Relaxed structures from a DFT study of the L12 Al3Sc(111) / 8.1 O atoms per nm² / L12 Al3Sc(111) junction

They can include metastable forms and reference structures, such as a clean host or a free molecule. Learned potentials proposed many of the starting structures, and made any amorphous part.

One of the parted halves (Al45O5Sc15), relaxed in r2SCAN with the first 24 atoms held:
65
Lattice="10.0101 0 0 -5.005 8.669 0 0 0 35" pbc="T T F"
Al 1.668 0 6.5
Sc 6.673 0 6.5
Al -0.834 1.445 6.5
Al 4.171 1.445 6.5
Sc 1.668 2.89 6.5
Al 6.673 2.89 6.5
Al -0.834 4.335 6.5
Al 4.171 4.335 6.5
Sc -3.337 5.779 6.5
Al 1.668 5.779 6.5
Al -0.834 7.224 6.5
Al 4.171 7.224 6.5
Sc 3.337 0 8.859
Al 8.342 0 8.859
Al 0.834 1.445 8.859
Al 5.839 1.445 8.859
Sc -1.668 2.89 8.859
Al 3.337 2.89 8.859
Al 0.834 4.335 8.859
Al 5.839 4.335 8.859
Al -1.668 5.779 8.859
Sc 3.337 5.779 8.859
Al -4.171 7.224 8.859
Al 0.834 7.224 8.859
Sc 10.001 0.009 11.217
Sc 5.023 2.889 11.225
Al -2.491 4.329 11.245
Al 2.514 4.329 11.242
Sc 0.006 5.775 11.207
Al 5.008 5.787 11.247
Al -2.505 7.229 11.232
Al 2.501 7.227 11.239
Al -0.001 8.668 11.228
Al 2.499 1.452 11.252
Al 7.51 1.456 11.255
Al 0.002 2.89 11.253
Al 4.17 1.469 13.543
Al -0.836 7.208 13.538
Al 1.616 0.025 13.593
Al 9.162 1.425 13.647
Al -0.817 4.346 13.579
Al 4.231 4.325 13.584
Sc -3.297 5.818 13.648
Al 1.642 5.777 13.562
Al 4.183 7.264 13.573
Sc 1.699 2.922 13.709
Al 6.647 2.895 13.659
Sc 1.62 8.635 13.684
Al 0.763 1.343 15.924
Sc 3.337 5.799 15.899
Sc 3.335 0.055 15.969
Al 5.83 4.41 15.997
Al 0.852 7.219 16.044
Al 8.383 0.038 16.092
Al 5.891 1.508 16.133
Sc 8.325 2.88 16.082
Al 3.486 3.012 16.065
Al 5.72 7.33 16.053
Al -1.73 5.752 16.163
Al 0.956 4.258 16.269
O -0.785 7.133 16.799
O 4.263 1.608 16.904
O -0.715 4.44 16.891
O 1.581 5.825 16.893
O 7.438 1.304 17.031

One of the parted halves (Al45O2Sc15), relaxed in r2SCAN with the first 24 atoms held:
62
Lattice="10.0101 0 0 -5.005 8.669 0 0 0 35" pbc="T T F"
Al 2.471 1.405 25.794
Al 7.476 1.405 25.794
Al -0.031 2.85 25.794
Sc 4.974 2.85 25.794
Al 2.471 4.295 25.794
Al 7.476 4.295 25.794
Sc -0.031 5.739 25.794
Al 4.974 5.739 25.794
Al -2.534 7.184 25.794
Al 2.471 7.184 25.794
Al -0.031 8.629 25.794
Sc 4.974 8.629 25.794
Al 4.14 1.405 28.154
Al 9.145 1.405 28.154
Sc 1.637 2.85 28.154
Al 6.642 2.85 28.154
Al -0.865 4.295 28.154
Al 4.14 4.295 28.154
Al 1.637 5.739 28.154
Sc 6.642 5.739 28.154
Al -0.865 7.184 28.154
Al 4.14 7.184 28.154
Al -3.368 8.629 28.154
Sc 1.637 8.629 28.154
O 0.907 4.163 17.65
O 9.026 1.59 17.754
Al 7.376 1.518 18.517
Al -0.033 2.907 18.519
Al 2.519 4.32 18.49
Al 4.897 5.767 18.548
Al -2.55 7.226 18.541
Al -0.029 8.663 18.534
Al 7.384 4.385 18.614
Sc -0.037 5.731 18.589
Sc 9.947 0.029 18.713
Al 2.555 1.325 18.716
Al 2.477 7.155 18.728
Sc 4.958 2.886 18.75
Al 4.152 1.382 21.035
Al 6.669 2.877 21.031
Al -0.889 4.277 20.951
Al 1.638 5.724 20.981
Al -0.871 7.208 20.989
Al 4.116 7.162 21.045
Al -3.336 8.607 21.043
Al 9.15 1.398 21.119
Sc 1.63 2.812 21.053
Al 4.108 4.313 21.052
Sc 6.608 5.75 21.093
Sc 1.664 8.66 21.072
Al 0.805 1.401 23.434
Al 5.812 1.413 23.427
Al 3.298 2.848 23.423
Sc 8.313 2.866 23.405
Al 0.794 4.302 23.412
Al 5.8 4.295 23.427
Al -1.693 5.747 23.42
Sc 3.293 5.737 23.415
Al 0.799 7.18 23.41
Al 5.803 7.191 23.427
Sc -1.692 8.63 23.414
Al 3.306 8.632 23.435

One of the parted halves (Al54OSc18), relaxed in r2SCAN with the first 24 atoms held:
73
Lattice="10.0101 0 0 -5.005 8.669 0 0 0 35" pbc="T T F"
Al 1.668 0 6.5
Sc 6.673 0 6.5
Al -0.834 1.445 6.5
Al 4.171 1.445 6.5
Sc 1.668 2.89 6.5
Al 6.673 2.89 6.5
Al -0.834 4.335 6.5
Al 4.171 4.335 6.5
Sc -3.337 5.779 6.5
Al 1.668 5.779 6.5
Al -0.834 7.224 6.5
Al 4.171 7.224 6.5
Sc 3.337 0 8.859
Al 8.342 0 8.859
Al 0.834 1.445 8.859
Al 5.839 1.445 8.859
Sc -1.668 2.89 8.859
Al 3.337 2.89 8.859
Al 0.834 4.335 8.859
Al 5.839 4.335 8.859
Al -1.668 5.779 8.859
Sc 3.337 5.779 8.859
Al -4.171 7.224 8.859
Al 0.834 7.224 8.859
Sc -0.001 0.001 11.237
Al 2.503 1.442 11.227
Al 7.507 1.449 11.23
Al -0.004 2.89 11.231
Sc 5.003 2.89 11.237
Al -2.5 4.331 11.231
Al 2.505 4.339 11.232
Sc -0.002 5.779 11.241
Al 5.003 5.782 11.23
Al -2.499 7.227 11.233
Al 2.504 7.221 11.23
Al -0.003 8.668 11.232
Al 1.668 0 13.592
Al 4.168 1.444 13.592
Al 9.172 1.444 13.594
Sc 1.668 2.89 13.603
Al 6.671 2.889 13.597
Al -0.832 4.335 13.606
Al 4.172 4.337 13.595
Sc -3.329 5.778 13.608
Al 1.664 5.777 13.607
Al -0.832 7.219 13.608
Al 4.172 7.223 13.595
Sc 1.665 8.662 13.608
Sc 3.322 0.024 15.933
Sc 8.327 2.86 15.934
Sc 3.369 5.778 15.934
Al 5.839 1.418 15.97
Al 0.835 1.481 15.99
Al 3.303 2.907 15.988
Al 0.843 4.318 16.023
Al 5.866 4.35 15.993
Al -1.69 5.783 16.044
Al -4.148 7.21 15.969
Al 0.842 7.244 16.046
Al 3.308 8.652 15.99
Sc 4.994 2.872 18.261
Sc -4.99 8.665 18.258
Al 2.452 1.528 18.377
Al 7.485 4.279 18.403
Sc -0.019 5.806 18.398
Al 2.556 7.215 18.402
Al 5.035 0.05 18.525
Al 7.477 1.379 18.476
Al 0.007 2.875 18.479
Al 2.508 4.319 18.476
Al 5.068 5.769 18.478
Al -2.565 7.218 18.52
O -0.928 7.377 19.304

One of the parted halves (Al36O6Sc12), relaxed in r2SCAN with the first 24 atoms held:
54
Lattice="10.0101 0 0 -5.005 8.669 0 0 0 35" pbc="T T F"
Al 2.471 1.405 25.794
Al 7.476 1.405 25.794
Al -0.031 2.85 25.794
Sc 4.974 2.85 25.794
Al 2.471 4.295 25.794
Al 7.476 4.295 25.794
Sc -0.031 5.739 25.794
Al 4.974 5.739 25.794
Al -2.534 7.184 25.794
Al 2.471 7.184 25.794
Al -0.031 8.629 25.794
Sc 4.974 8.629 25.794
Al 4.14 1.405 28.154
Al 9.145 1.405 28.154
Sc 1.637 2.85 28.154
Al 6.642 2.85 28.154
Al -0.865 4.295 28.154
Al 4.14 4.295 28.154
Al 1.637 5.739 28.154
Sc 6.642 5.739 28.154
Al -0.865 7.184 28.154
Al 4.14 7.184 28.154
Al -3.368 8.629 28.154
Sc 1.637 8.629 28.154
O -0.154 2.849 19.979
O 4.853 5.739 19.979
O -0.152 8.628 19.979
O 3.522 2.849 20.052
O -1.483 5.74 20.053
O 3.522 8.629 20.053
Al -0.776 1.41 20.862
Al 4.231 1.4 20.861
Sc 1.68 2.849 20.917
Al -0.773 4.291 20.861
Al 4.229 4.3 20.861
Sc 6.685 5.739 20.918
Al -0.778 7.191 20.862
Al 4.23 7.179 20.861
Sc 1.68 8.628 20.918
Al 6.639 2.849 21.205
Al 1.636 5.738 21.205
Al -3.37 8.628 21.205
Al 0.788 1.4 23.379
Al 5.793 1.409 23.38
Sc 8.324 2.85 23.414
Al 0.788 4.299 23.38
Al 5.793 4.29 23.38
Sc 3.319 5.739 23.415
Al 0.788 7.179 23.379
Al 5.793 7.189 23.38
Sc -1.686 8.629 23.415
Al 3.298 2.85 23.475
Al -1.707 5.739 23.475
Al 3.298 8.629 23.475

One of the parted halves (Al45OSc15), relaxed in r2SCAN with the first 24 atoms held:
61
Lattice="10.0101 0 0 -5.005 8.669 0 0 0 35" pbc="T T F"
Al 1.668 0 6.5
Sc 6.673 0 6.5
Al -0.834 1.445 6.5
Al 4.171 1.445 6.5
Sc 1.668 2.89 6.5
Al 6.673 2.89 6.5
Al -0.834 4.335 6.5
Al 4.171 4.335 6.5
Sc -3.337 5.779 6.5
Al 1.668 5.779 6.5
Al -0.834 7.224 6.5
Al 4.171 7.224 6.5
Sc 3.337 0 8.859
Al 8.342 0 8.859
Al 0.834 1.445 8.859
Al 5.839 1.445 8.859
Sc -1.668 2.89 8.859
Al 3.337 2.89 8.859
Al 0.834 4.335 8.859
Al 5.839 4.335 8.859
Al -1.668 5.779 8.859
Sc 3.337 5.779 8.859
Al -4.171 7.224 8.859
Al 0.834 7.224 8.859
Al 4.993 0 11.233
Sc 9.999 0 11.231
Al 2.505 1.442 11.227
Al 7.502 1.452 11.23
Al -0.004 2.885 11.235
Sc 5.005 2.899 11.236
Al -2.504 4.338 11.24
Al 2.501 4.331 11.24
Sc 0 5.77 11.236
Al 5.001 5.784 11.235
Al -2.5 7.227 11.227
Al 2.497 7.217 11.23
Al 1.67 0.001 13.537
Sc 6.656 0 13.577
Al 9.173 1.41 13.629
Al 4.191 1.47 13.612
Sc 1.675 2.859 13.614
Al 6.634 2.901 13.627
Al -0.819 4.333 13.627
Al 4.187 4.337 13.627
Sc -3.331 5.811 13.614
Al 1.629 5.769 13.627
Al -0.814 7.199 13.612
Al 4.167 7.259 13.629
Sc 3.257 0 15.944
Sc 8.306 2.874 15.916
Sc 3.301 5.796 15.916
Al 3.421 2.942 15.997
Al -1.585 5.729 15.997
Al 8.236 0 16.104
Al 0.695 1.48 16.136
Al 5.799 1.477 16.101
Al 0.81 4.331 16.118
Al 5.816 4.339 16.119
Al 0.793 7.193 16.101
Al 5.701 7.191 16.136
O 1.455 0.001 16.876

One of the parted halves (Al45O6Sc15), relaxed in r2SCAN with the first 24 atoms held:
66
Lattice="10.0101 0 0 -5.005 8.669 0 0 0 35" pbc="T T F"
Al 2.471 1.405 25.794
Al 7.476 1.405 25.794
Al -0.031 2.85 25.794
Sc 4.974 2.85 25.794
Al 2.471 4.295 25.794
Al 7.476 4.295 25.794
Sc -0.031 5.739 25.794
Al 4.974 5.739 25.794
Al -2.534 7.184 25.794
Al 2.471 7.184 25.794
Al -0.031 8.629 25.794
Sc 4.974 8.629 25.794
Al 4.14 1.405 28.154
Al 9.145 1.405 28.154
Sc 1.637 2.85 28.154
Al 6.642 2.85 28.154
Al -0.865 4.295 28.154
Al 4.14 4.295 28.154
Al 1.637 5.739 28.154
Sc 6.642 5.739 28.154
Al -0.865 7.184 28.154
Al 4.14 7.184 28.154
Al -3.368 8.629 28.154
Sc 1.637 8.629 28.154
O 0.857 1.496 17.616
O 5.862 4.385 17.616
O 0.857 7.275 17.616
O 4.023 1.2 17.688
O -0.981 4.089 17.688
O 4.024 6.979 17.688
Al 2.414 1.316 18.495
Al -0.078 2.753 18.499
Al 7.42 4.204 18.495
Al 4.929 5.644 18.498
Al 2.414 7.094 18.495
Al -0.079 8.533 18.498
Sc 4.944 2.795 18.556
Sc -0.061 5.684 18.556
Sc 4.944 8.574 18.556
Al 7.47 1.392 18.836
Al 2.465 4.282 18.836
Al -2.539 7.172 18.836
Al 9.141 1.409 21.009
Al 6.647 2.848 21.013
Al 4.136 4.299 21.009
Al 1.642 5.738 21.013
Al -0.869 7.188 21.009
Al -3.363 8.627 21.013
Al 4.143 1.409 21.098
Sc 1.627 2.833 21.06
Al -0.863 4.299 21.098
Sc 6.632 5.723 21.06
Al 4.143 7.188 21.098
Sc 1.627 8.612 21.06
Al 0.798 1.396 23.427
Al 5.804 1.407 23.421
Al 3.308 2.847 23.422
Sc 8.307 2.843 23.412
Al 0.799 4.297 23.421
Al 5.803 4.285 23.426
Al -1.697 5.737 23.422
Sc 3.302 5.732 23.412
Al 0.798 7.175 23.427
Al 5.804 7.187 23.421
Sc -1.704 8.622 23.412
Al 3.308 8.626 23.422

One of the parted halves (Al54O2Sc18), relaxed in r2SCAN with the first 24 atoms held:
74
Lattice="10.0101 0 0 -5.005 8.669 0 0 0 35" pbc="T T F"
Al 1.668 0 6.5
Sc 6.673 0 6.5
Al -0.834 1.445 6.5
Al 4.171 1.445 6.5
Sc 1.668 2.89 6.5
Al 6.673 2.89 6.5
Al -0.834 4.335 6.5
Al 4.171 4.335 6.5
Sc -3.337 5.779 6.5
Al 1.668 5.779 6.5
Al -0.834 7.224 6.5
Al 4.171 7.224 6.5
Sc 3.337 0 8.859
Al 8.342 0 8.859
Al 0.834 1.445 8.859
Al 5.839 1.445 8.859
Sc -1.668 2.89 8.859
Al 3.337 2.89 8.859
Al 0.834 4.335 8.859
Al 5.839 4.335 8.859
Al -1.668 5.779 8.859
Sc 3.337 5.779 8.859
Al -4.171 7.224 8.859
Al 0.834 7.224 8.859
Sc -0.002 0.003 11.238
Al 2.503 1.442 11.225
Al 7.505 1.449 11.227
Al -0.002 2.892 11.229
Sc 5.002 2.887 11.243
Al -2.498 4.329 11.232
Al 2.506 4.339 11.229
Sc 0 5.78 11.245
Al 5.007 5.782 11.228
Al -2.501 7.227 11.232
Al 2.503 7.221 11.225
Al -0.006 8.666 11.23
Al 1.666 0.004 13.59
Al 4.163 1.436 13.602
Al 9.173 1.443 13.596
Sc 1.673 2.898 13.597
Al 6.672 2.883 13.598
Al -0.827 4.33 13.607
Al 4.178 4.339 13.597
Sc -3.322 5.772 13.607
Al 1.667 5.778 13.615
Al -0.836 7.218 13.613
Al 4.171 7.221 13.586
Sc 1.66 8.66 13.594
Sc 8.333 2.856 15.93
Sc 3.379 5.792 15.945
Al -4.175 7.232 15.897
Sc 3.296 0.015 15.967
Al 5.839 1.406 15.968
Al 0.831 1.49 15.981
Al 3.318 2.915 15.986
Al 0.852 4.313 16.033
Al 5.877 4.347 15.993
Al 0.821 7.237 16.039
Al 3.303 8.66 15.972
Al -1.697 5.767 16.065
Al 2.47 1.56 18.308
Sc 5.024 2.856 18.267
Al 2.478 7.24 18.295
Sc -4.966 8.603 18.302
Al 7.54 4.199 18.422
Sc -0.016 5.776 18.424
Al 5.046 0.032 18.533
Al 7.488 1.365 18.48
Al 0.023 2.855 18.499
Al 2.528 4.321 18.496
Al 5.04 5.632 18.5
Al -2.46 7.185 18.493
O 5.935 7.022 19.258
O -0.902 7.378 19.36

One of the parted halves (Al36O5Sc12), relaxed in r2SCAN with the first 24 atoms held:
53
Lattice="10.0101 0 0 -5.005 8.669 0 0 0 35" pbc="T T F"
Al 2.471 1.405 25.794
Al 7.476 1.405 25.794
Al -0.031 2.85 25.794
Sc 4.974 2.85 25.794
Al 2.471 4.295 25.794
Al 7.476 4.295 25.794
Sc -0.031 5.739 25.794
Al 4.974 5.739 25.794
Al -2.534 7.184 25.794
Al 2.471 7.184 25.794
Al -0.031 8.629 25.794
Sc 4.974 8.629 25.794
Al 4.14 1.405 28.154
Al 9.145 1.405 28.154
Sc 1.637 2.85 28.154
Al 6.642 2.85 28.154
Al -0.865 4.295 28.154
Al 4.14 4.295 28.154
Al 1.637 5.739 28.154
Sc 6.642 5.739 28.154
Al -0.865 7.184 28.154
Al 4.14 7.184 28.154
Al -3.368 8.629 28.154
Sc 1.637 8.629 28.154
O 4.857 5.739 19.979
O -0.149 8.628 19.979
O 3.524 2.849 20.066
O -1.462 5.72 20.071
O 3.543 8.646 20.071
Al -0.713 4.243 20.85
Al 4.234 1.397 20.858
Al -0.713 1.454 20.851
Al 4.231 4.303 20.858
Sc -3.308 5.738 20.908
Al -0.771 7.188 20.864
Al 4.236 7.179 20.865
Sc 1.697 8.628 20.908
Sc 1.733 2.848 21.066
Al 6.663 2.848 21.175
Al 1.627 5.717 21.176
Al -3.377 8.648 21.177
Al 0.785 1.383 23.416
Al 5.798 1.419 23.367
Sc 8.341 2.849 23.416
Al 0.785 4.315 23.416
Al 5.798 4.279 23.367
Sc 3.311 5.728 23.406
Al 0.781 7.179 23.368
Al 5.787 7.188 23.369
Sc -1.694 8.64 23.406
Al 3.312 2.849 23.487
Al -1.698 5.738 23.462
Al 3.307 8.63 23.461
